Relaxed surfaces of ZnTa3S6 (P63/mcm)

Miller indices refer to the conventional cell with roughly a = 5.7 Å, c = 12.3 Å. A slab's termination, or an adsorbate's site, needn't be the most stable one. Unless it was free, the lattice is the bulk crystal's, which may come from another functional.

A (0001) slab (24 S, 12 Ta and 4 Zn atoms), relaxed in PBEsol:
40
Lattice="5.6899 0 0 0 9.8552 0 0 0 27.7713" pbc="T T F"
Zn 0.002 0 7.73
S 3.783 0 9.093
S 0.923 1.654 9.101
S 3.798 3.304 9.101
S 0.961 4.928 9.11
S 3.798 6.551 9.101
S 0.923 8.201 9.101
Ta 1.89 0 10.664
Ta 4.7 1.666 10.668
Ta 1.914 3.285 10.654
Ta 4.769 4.928 10.658
Ta 1.914 6.571 10.654
Ta 4.7 8.189 10.668
S 3.808 0 12.24
S 0.923 1.622 12.23
S 3.784 3.311 12.248
S 0.977 4.928 12.242
S 3.784 6.544 12.248
S 0.923 8.233 12.23
Zn 0.02 0 13.871
Zn 2.825 4.928 13.9
S 1.868 0 15.53
S 4.751 1.616 15.523
S 1.922 3.306 15.541
S 4.727 4.928 15.531
S 1.922 6.55 15.541
S 4.751 8.239 15.523
Ta 3.766 0 17.114
Ta 0.931 1.643 17.117
Ta 3.835 3.262 17.103
Ta 0.955 4.928 17.107
Ta 3.835 6.593 17.103
Ta 0.931 8.212 17.117
S 1.883 0 18.662
S 4.737 1.624 18.671
S 1.922 3.274 18.67
S 4.752 4.928 18.679
S 1.922 6.582 18.67
S 4.737 8.232 18.671
Zn 2.842 4.928 20.041

A (0001) slab (12 S, 6 Ta and 2 Zn atoms), relaxed in PBEsol with the first 10 atoms held:
20
Lattice="5.6899 0 0 -2.8449 4.9276 0 0 0 26.1242" pbc="T T F"
S 1.867 0 10.591
S -0.934 1.617 10.591
S 1.911 3.31 10.591
Zn 0 0 12.239
S 3.823 0 13.886
S 0.934 1.617 13.886
S -1.911 3.31 13.886
Ta 1.921 0 15.456
Ta -0.961 1.664 15.456
Ta 1.884 3.264 15.456
S 1.887 0 7.469
S -0.944 1.634 7.469
S 1.901 3.293 7.469
Ta 3.775 0 9.006
Ta 0.958 1.658 9.006
Ta -1.887 3.269 9.006
S 3.815 0 17.02
S 0.937 1.623 17.02
S -1.908 3.304 17.02
Zn 0 0 18.549
